Relaxed structures: amorphous Si75Zr25 oxynitride with 14% N

A learned potential made each cell by melting and quenching, and DFT then relaxed it at 0 K.

A cell of the glass, with its volume free (N10O57Si27Zr9), relaxed in r2SCAN+rVV10:
103
Lattice="11.001 0 0 0 11.001 0 0 0 11.001" pbc="T T T"
O 0.239 3.832 0.049
O 5.422 4.031 0.099
Zr 1.182 5.492 0.571
O 4.915 8.259 0.844
Si 5.672 9.711 0.775
O 1.013 9.876 0.767
O 4.758 0.043 0.931
Si 3.865 1.438 1
N 9.113 8.11 1.137
O 2.738 4.262 1.224
O 9.773 1.887 1.263
Si 4.376 4.295 1.302
O 1.003 7.088 1.735
N 2.358 1.26 1.817
O 4.599 5.801 1.822
O 6.831 9.619 1.934
Si 1.752 10.717 2.04
N 4.56 2.708 2.11
Si 5.275 7.225 2.051
O 7.274 1.837 2.159
Si 7.861 8.383 2.228
Zr 10.854 8.485 2.327
N 6.928 6.956 2.439
O 2.913 9.677 2.519
Si 8.843 1.722 2.561
O 0.478 4.125 2.817
O 6.614 4.226 2.836
Si 6.108 2.687 2.912
O 9.073 5.389 3.045
O 9.153 0.297 3.193
Zr 2.226 3.089 3.208
O 0.614 10.364 3.166
Si 7.439 5.555 3.274
O 4.714 8.056 3.309
O 8.713 8.844 3.574
Si 4.048 9.488 3.617
O 9.269 2.858 3.651
Si 10.083 4.256 3.652
O 5.038 10.76 3.68
O 3.201 4.652 3.932
O 0.238 8.037 4.296
O 5.973 2.059 4.407
Si 8.759 10.29 4.4
Si 5.899 0.493 4.851
O 7.155 5.634 4.852
O 7.346 10.79 4.957
O 2.39 0.375 5.133
O 3.597 9.187 5.141
O 10.453 4.718 5.199
N 1.544 2.824 5.27
Zr 0.936 9.892 5.324
Si 3.222 5.35 5.406
O 3.968 6.78 5.483
O 9.91 10.164 5.505
O 6.263 8.029 5.561
Si 4.66 8.148 5.891
Si 7.191 6.744 6.038
Zr 10.737 6.936 5.978
Si 0.813 4.12 6.101
N 1.685 5.586 6.11
Si 1.931 1.465 6.249
O 8.741 7.182 6.192
O 5.181 0.317 6.274
O 4.246 4.456 6.306
O 1.144 8.414 6.692
O 0.658 0.549 6.817
O 6.343 6.066 7.279
O 4.693 8.86 7.358
O 0.304 3.634 7.549
Si 4.907 5.232 7.588
Si 5.324 10.356 7.592
O 8.716 1.524 7.745
O 2.767 1.738 7.654
O 10.986 6.503 7.921
O 8.764 4.984 8.098
O 3.842 6.343 8.12
N 6.945 10.443 8.064
Zr 2.006 7.044 8.256
Zr 10.339 0.531 8.387
N 5.396 4.091 8.645
Si 7.534 1.006 8.735
O 4.386 10.989 8.723
Zr 10.512 4.815 8.994
Si 3.205 1.015 9.067
O 10.883 9.805 9.277
Zr 7.378 4.536 9.365
Si 7.676 9.638 9.404
O 8.526 8.276 9.46
N 6.674 2.113 9.593
O 8.572 0.005 9.736
O 2.036 0.133 9.732
O 1.645 5.609 9.679
O 2.093 8.44 9.708
O 10.825 1.69 9.843
Si 5.229 2.921 9.822
Si 1.259 9.752 10.092
O 8.991 3.554 10.23
N 3.819 2.037 10.329
O 6.434 9.582 10.403
O 10.259 6.317 10.544
O 7.639 6.129 10.593
Si 8.879 7.187 10.688
Si 10.14 2.659 10.917

A cell of the glass, with its volume free (N8O54Si25Zr8), relaxed in r2SCAN+rVV10:
95
Lattice="10.8517 0 0 0 10.8517 0 0 0 10.8517" pbc="T T T"
Zr 5.977 9.574 0.164
Si 1.028 6.881 0.276
O 1.046 8.448 0.292
O 1.932 2.605 0.536
O 10.444 6.108 0.496
O 4.549 2.446 0.613
O 4.682 5.899 0.813
Si 6.242 6.336 0.823
O 0.06 0.315 1.04
Zr 0.018 2.575 1.011
O 6.534 7.906 1.004
O 2.126 6.121 1.121
Si 3.219 2.608 1.529
O 7.525 2.831 1.471
O 5.362 10.667 1.785
Si 3.489 5.651 1.867
O 6.931 5.577 2.085
O 3.338 4.074 2.238
O 9.706 4.079 2.263
O 10.11 8.948 2.436
Si 10.42 10.558 2.448
N 3.116 1.31 2.683
O 0.663 2.364 2.858
Si 4.318 0.075 2.973
O 9.02 0.409 3.011
Zr 7.437 3.995 3.032
N 3.7 6.565 3.273
O 3.561 9.515 3.302
O 10.119 6.521 3.412
Si 1.665 1.376 3.624
Si 10.092 4.897 3.607
O 1.46 7.991 3.634
Si 10.732 7.969 3.561
N 0.771 10.748 3.67
O 5.825 3.158 3.838
Si 3.075 8.093 3.862
O 5.061 0.577 4.349
O 0.53 4.496 4.442
Si 8.442 0.32 4.547
O 8.774 4.61 4.584
O 7.837 9.67 4.826
O 7.433 1.511 4.903
Si 5.824 1.909 4.855
Si 3.944 6.069 4.903
O 10.268 8.792 5.047
O 1.8 1.904 5.18
Si 0.203 10.346 5.202
O 5.462 5.679 5.374
N 3.571 7.704 5.435
O 9.759 0.426 5.544
O 2.961 4.904 5.469
O 8.474 7.114 5.791
Si 8.646 8.676 5.837
Zr 1.444 3.757 5.998
O 1.361 10.16 6.241
O 5.248 2.365 6.291
Zr 9.182 5.438 6.691
O 0.301 6.223 6.936
O 10.398 3.562 6.991
Si 5.661 5.722 7.013
Si 3.837 8.091 7.076
O 8.634 9.283 7.3
O 2.852 2.593 7.439
Si 4.432 3.061 7.509
N 7.177 5.168 7.48
O 5.197 7.223 7.475
Zr 2.175 0.52 7.567
O 4.564 4.656 7.621
N 3.795 9.702 7.637
O 2.639 7.255 7.849
Si 1.057 7.156 8.026
O 8.31 0.923 8.128
O 0.366 8.53 8.449
N 0.41 0.889 8.495
Zr 9.821 2.196 8.495
Si 8.165 10.207 8.583
N 9.217 5.618 8.846
O 5.049 2.484 8.872
Si 7.632 5.081 9.11
O 6.753 9.701 9.158
Si 3.743 9.772 9.316
O 1.015 6.208 9.487
O 2.268 10.436 9.513
O 7.703 3.51 9.652
O 9.187 9.928 9.814
Si 10.432 5.314 9.905
Zr 0.284 9.942 9.933
O 4.548 0.202 9.994
O 10.752 3.748 10.033
Si 5.152 1.659 10.215
O 6.806 5.872 10.231
O 4.313 8.653 10.319
O 6.692 1.234 10.531
O 9.292 1.822 10.64
Si 7.797 2.382 10.829

A cell of the glass, with its volume free (N10O57Si27Zr9), relaxed in r2SCAN+rVV10:
103
Lattice="11.3645 0 0 0 11.3645 0 0 0 11.3645" pbc="T T T"
N 3.367 0.862 0.104
O 10.379 1.868 0.185
O 7.898 0.548 0.256
O 0.334 7.275 0.315
Si 7.665 7.677 0.277
O 7.58 9.284 0.398
O 2.646 9.602 0.382
Si 4.922 1.384 0.622
O 0.8 0.118 0.779
Si 2.369 11.104 0.909
O 1.399 3.939 0.984
O 2.717 6.369 0.976
O 10.067 4.885 1.101
Si 8.171 10.599 1.124
Si 10.713 0.66 1.183
O 5.064 2.884 1.276
O 9.808 10.623 1.32
Zr 10.382 6.778 1.563
O 5.376 0.26 1.685
Si 2.083 5.163 1.773
O 7.676 7.045 1.817
O 5.761 5.28 2.307
Si 4.859 3.935 2.493
O 2.6 11.079 2.52
O 3.273 4.405 2.614
N 7.651 10.698 2.734
N 10.392 1.256 2.766
O 0.856 5.704 2.814
Si 6.82 6.29 2.992
O 10.714 8.188 3.042
Si 5.965 10.919 2.963
O 5.261 9.487 3.321
Zr 9.348 11.193 3.836
O 4.939 3.222 3.934
Si 1.799 11.347 3.888
Si 11.234 2.078 3.983
O 7.857 5.464 3.977
O 0.31 10.441 4.008
N 1.507 1.645 4.073
O 11.011 3.671 4.06
O 5.618 0.491 4.242
Si 0.505 5.036 4.315
N 6.358 7.316 4.342
Si 0.186 8.777 4.274
Zr 3.033 3.074 4.63
O 1.71 8.323 4.578
Si 5.497 8.724 4.739
O 1.919 4.673 4.963
O 2.761 10.717 5.016
O 10.914 6.074 5.066
O 8.005 0.404 5.207
O 10.396 1.29 5.217
Si 7.382 6.313 5.324
Si 6.451 0.136 5.577
O 4.117 8.511 5.581
O 10.651 8.58 5.627
Si 2.643 9.204 5.628
O 6.345 9.774 5.776
O 8.626 7.001 6.048
Si 10.242 7.071 6.178
O 6.46 5.519 6.354
N 3.377 2.376 6.45
Si 10.264 0.988 6.826
N 5.701 0.621 6.981
O 1.941 9.408 7.038
O 9.617 10.89 7.117
O 0.451 0.88 7.323
Si 4.794 2.01 7.313
O 0.75 3.799 7.3
O 9.366 2.184 7.405
O 5.761 3.282 7.456
O 10.721 6.665 7.636
Si 6.439 4.694 7.737
Zr 1.932 2.127 7.987
O 7.985 4.388 8.126
Zr 5.992 10.082 8.117
O 5.997 8.114 8.37
Si 8.81 3.095 8.611
Zr 0.953 10.307 8.589
O 9.365 8.759 8.735
Si 9.24 10.366 8.692
O 3.96 1.886 8.767
Si 0.311 4.258 8.755
O 5.659 5.527 8.865
N 7.649 10.91 9.091
O 2.257 0.324 9.19
O 4.46 10.496 9.21
O 10.141 3.754 9.293
Si 5.472 7.034 9.461
N 0.985 8.541 9.521
O 10.535 10.967 9.462
O 1.183 3.136 9.646
Zr 10.707 7.418 9.565
O 7.984 2.239 9.665
O 0.38 5.527 9.747
Si 3.948 0.575 9.841
O 3.964 7.317 9.917
Si 7.252 0.859 10.153
N 5.617 1.114 10.47
O 6.473 7.098 10.772
Zr 2.331 7.834 10.963
O 9.181 7.296 11.203
Zr 11.115 3.67 11.347

A cell of the glass, with its volume free (N8O56Si25Zr9), relaxed in r2SCAN+rVV10:
98
Lattice="11.2115 0 0 0 11.2115 0 0 0 11.2115" pbc="T T T"
O 4.543 2.893 0.08
Si 0.032 3.411 0.093
O 9.647 3.684 0.099
O 0.983 0.014 0.183
O 9.649 0.425 0.212
N 7.193 4.807 0.241
Si 6.252 6.228 0.304
N 0.54 7.873 0.302
Si 8.835 5.021 0.503
O 5.964 0.786 0.808
Si 2.468 11.137 0.891
Si 6.29 10.4 1.009
N 2.495 9.434 1.309
O 7.821 10.14 1.436
O 0.561 2.914 1.474
O 5.574 6.897 1.591
Si 9.189 11.013 1.638
N 2.827 0.968 2.148
O 9.048 5.42 2.051
Zr 4.117 8.16 2.245
O 5.221 10.022 2.197
O 10.353 10.096 2.284
O 8.72 1.141 2.417
Zr 0.602 8.728 2.538
O 2.405 7.068 2.695
O 2.125 4.46 3.008
Zr 1.703 2.54 3.083
Zr 4.461 0.727 3.366
O 6.255 1.638 3.439
O 10.859 7.226 3.413
Si 7.815 1.806 3.565
O 8.328 3.418 3.624
Si 8.864 4.953 3.557
Si 2.521 5.811 3.737
O 4.128 8.498 4.161
O 1.587 9.366 4.159
O 0.218 2.179 4.278
O 3.546 2.378 4.339
O 10.344 4.794 4.308
O 4.059 5.693 4.264
O 8.105 6.081 4.417
Si 11.074 6.276 4.693
O 3.694 10.908 4.811
Si 3.011 9.439 4.939
O 8.449 1.304 4.96
O 1.437 6.055 4.977
Zr 9.823 2.665 5.334
O 6.145 4.566 5.708
Si 4.687 5.309 5.723
Si 8.522 6.845 5.82
O 7.937 8.334 5.754
O 10.158 6.796 5.931
Si 3.535 2.601 5.98
O 3.668 4.193 6.341
O 6.359 10.31 6.319
O 2.098 2.106 6.492
O 8.581 3.756 6.497
O 4.856 6.675 6.546
O 3.086 9.005 6.489
O 4.83 1.833 6.626
O 10.337 1.513 6.905
Si 7.272 4.583 6.9
Si 7.708 9.484 6.888
O 9.13 10.254 6.957
O 7.807 6.12 7.075
Zr 4.916 8.551 7.182
Zr 5.962 0.636 7.683
Si 9.44 0.392 7.822
Zr 0.879 1.825 8.039
O 7.933 0.979 8.072
O 0.959 3.906 8.252
O 6.575 4.099 8.295
N 6.985 8.984 8.305
O 4.486 10.503 8.374
O 2.213 0.556 8.635
N 10.67 0.202 8.935
Si 1.298 5.179 9.102
O 2.849 5.654 9.098
O 0.363 6.527 9.071
N 4.798 7.798 9.112
Si 3.162 10.692 9.322
O 5.68 1.614 9.558
Si 6.284 8.471 9.705
O 2.351 9.314 9.726
Si 3.902 6.627 9.865
Zr 5.986 3.713 10.12
O 0.268 2.208 10.227
Si 10.96 0.576 10.508
O 4.992 5.568 10.554
Si 11.088 6.652 10.634
O 7.015 7.321 10.609
O 0.735 4.867 10.742
N 3.602 0.198 10.822
O 5.969 9.627 10.84
O 9.574 6.232 10.901
Si 4.831 1.329 10.963
Si 2.057 8.519 11.126
O 3.176 7.284 11.179

A cell of the glass, with its volume free (N10O57Si27Zr9), relaxed in r2SCAN+rVV10:
103
Lattice="11.0889 0 0 0 11.0889 0 0 0 11.0889" pbc="T T T"
O 4.675 2.846 0.128
N 0.291 8.032 0.093
O 2.59 6.961 0.195
Zr 3.097 1.216 0.431
O 6.64 4.639 0.646
Si 7.528 8.896 0.645
O 0.704 5.26 0.787
O 4.102 9.359 0.815
O 1.805 10.627 0.847
O 1.886 2.722 0.882
Si 1.136 6.816 0.862
O 6.418 0.987 1.159
Si 5.215 3.924 1.207
O 4.139 5.135 1.201
Si 8.154 4.42 1.319
Si 4.921 8.055 1.32
Si 9.662 2.129 1.511
Si 1.042 3.875 1.601
O 8.511 9.72 1.627
O 8.252 2.892 1.846
O 6.52 8.132 1.752
O 10.725 3.231 2.038
O 9.9 0.747 2.247
O 3.81 0.729 2.258
O 1.279 7.345 2.41
O 8.363 5.411 2.545
O 4.185 7.741 2.735
O 5.451 3.458 2.788
Zr 3.152 9.946 2.78
O 1.846 4.374 2.883
Si 8.953 10.672 2.852
Zr 5.88 0.663 3.129
O 5.397 9.886 3.257
O 1.264 10.53 3.369
O 7.745 0.272 3.628
O 10.379 6.268 3.818
Si 0.722 6.946 3.858
O 9.864 9.838 3.878
O 5.787 5.856 4.023
Si 8.76 6.063 4.014
Zr 6.023 7.891 3.994
O 7.973 7.474 4.115
Si 5.285 4.366 4.212
Si 2.195 4.64 4.408
Si 0.249 10.058 4.476
O 3.74 4.313 4.649
O 1.839 6.181 4.72
O 0.708 8.351 4.721
O 3.347 10.21 4.75
N 5.29 0.953 5.2
O 8.495 5.125 5.321
O 1.275 3.756 5.387
O 2.763 1.687 5.47
O 6.081 3.609 5.456
Si 3.749 0.38 5.668
O 5.719 8.309 5.895
Si 5.967 2.066 6.24
N 0.214 10.231 6.17
Si 2.113 2.823 6.405
O 10.133 7.515 6.429
Si 0.33 8.513 6.387
N 7.526 2.123 6.865
Zr 7.766 4.277 7.034
O 3.275 11.004 7.191
Si 6.287 8.732 7.33
O 7.917 8.734 7.29
O 1.068 2.05 7.41
O 2.957 3.762 7.417
O 1.505 8.428 7.448
O 5.024 2.199 7.545
Si 9.048 7.632 7.639
Zr 1.55 10.493 7.823
O 5.562 9.995 8.01
O 8.292 6.244 8.081
Si 8.033 1.778 8.435
O 6.259 4.671 8.525
O 5.879 7.641 8.538
N 8.803 3.318 8.647
O 9.121 0.558 8.652
O 10.044 8.112 8.804
Zr 4.309 3.418 8.88
Si 1.159 2.367 9.011
O 0.562 0.87 9.41
O 2.677 2.218 9.549
O 6.916 1.458 9.617
O 0.245 3.576 9.581
O 3.817 5.224 9.627
Zr 6.823 6.275 9.677
O 2.134 9.681 9.658
Zr 4.804 9.299 9.777
Si 10.095 0.535 9.948
Si 9.728 3.436 10.021
O 4.617 0.331 10.302
Si 9.887 8.408 10.396
N 10.426 10.094 10.518
Si 6.238 0.477 10.742
N 6.608 9.879 10.681
N 8.353 7.735 10.793
N 9.734 1.917 10.907
N 5.133 7.215 10.907
Si 1.007 9.635 10.889
Si 3.867 6.063 10.96
O 9.129 4.581 11.075

A cell of the glass, with its volume free (N8O54Si25Zr8), relaxed in r2SCAN+rVV10:
95
Lattice="10.7494 0 0 0 10.7494 0 0 0 10.7494" pbc="T T T"
N 7.467 3.709 0.155
O 4.114 9.598 0.21
Si 8.795 4.592 0.47
O 0.571 6.602 0.521
O 6.499 6.934 0.603
O 9.165 10.357 0.584
Si 6.417 2.691 0.844
O 3.725 6.964 0.801
O 6.991 1.064 0.893
Si 0.951 4.996 0.899
O 10.283 4.16 0.988
Zr 0.136 9.103 1.375
Si 8.273 0.412 1.694
O 8.359 5.551 1.747
O 2.001 8.764 1.829
Si 6.878 6.164 1.968
O 9.153 1.717 2.109
O 0.327 0.04 2.402
O 1.101 2.624 2.375
O 6.031 2.854 2.443
O 1.536 5.428 2.393
O 5.589 5.371 2.565
O 9.93 7.978 2.628
Si 10.649 1.555 2.75
Zr 3.138 7.446 2.674
O 7.73 10.103 2.775
O 3.63 3.645 3.185
O 7.418 7.15 3.187
Si 5.225 3.948 3.305
O 4.867 8.075 3.352
Si 2.178 2.99 3.574
Si 9.048 7.167 3.679
O 5.249 10.713 3.783
Si 0.969 5.594 3.975
Zr 6.444 9.073 3.98
O 2.415 1.495 4.142
O 10.356 1.778 4.323
N 9.99 5.839 4.283
N 1.874 6.955 4.393
O 1.446 4.113 4.526
O 5.707 4.053 4.868
O 8.532 8.213 4.88
O 2.272 9.575 4.914
O 8.305 3.846 5.043
Si 2.399 0.417 5.348
Si 5.407 0.544 5.271
O 6.525 1.712 5.318
Si 1.649 8.18 5.533
Si 6.912 3.243 5.65
Si 9.361 4.948 5.644
O 9.317 10.487 5.679
Si 10.213 1.088 5.752
O 6.235 9.992 5.921
O 0.098 8.37 6.016
N 3.916 0.729 6.093
Si 9.349 8.948 6.108
N 1.032 0.744 6.341
O 8.412 5.959 6.501
O 9.388 2.019 6.749
O 10.529 4.542 6.667
O 6.215 7.509 6.659
O 2.396 7.826 6.936
O 7.137 3.239 7.279
Si 7.613 7.036 7.33
N 8.465 8.598 7.554
Si 3.906 1.05 7.778
Zr 6.123 9.2 7.873
Si 1.116 0.911 8.047
Si 8.366 2.369 7.973
O 3.963 2.624 8.086
O 2.867 5.514 8.164
Si 2.145 6.944 8.259
N 5.147 0.136 8.424
O 1.148 2.492 8.38
O 2.578 0.364 8.47
Zr 0.222 4.167 8.608
O 0.53 6.545 8.562
O 10.672 0.089 8.746
O 7.939 0.972 8.659
O 7.214 6.56 8.832
O 9.285 3.257 8.957
O 4.991 7.733 9.344
Zr 8.921 10.043 9.299
Zr 3.582 4.044 9.428
O 2.437 7.98 9.489
O 6.912 9.584 9.76
O 5.156 5.135 9.879
O 9.366 5.631 9.938
Si 5.985 6.485 9.871
Si 10.433 6.86 9.949
O 10.046 8.395 10.145
Zr 5.442 0.207 10.398
N 1.806 4.33 10.392
Si 3.749 8.118 10.431
O 5.042 2.274 10.748
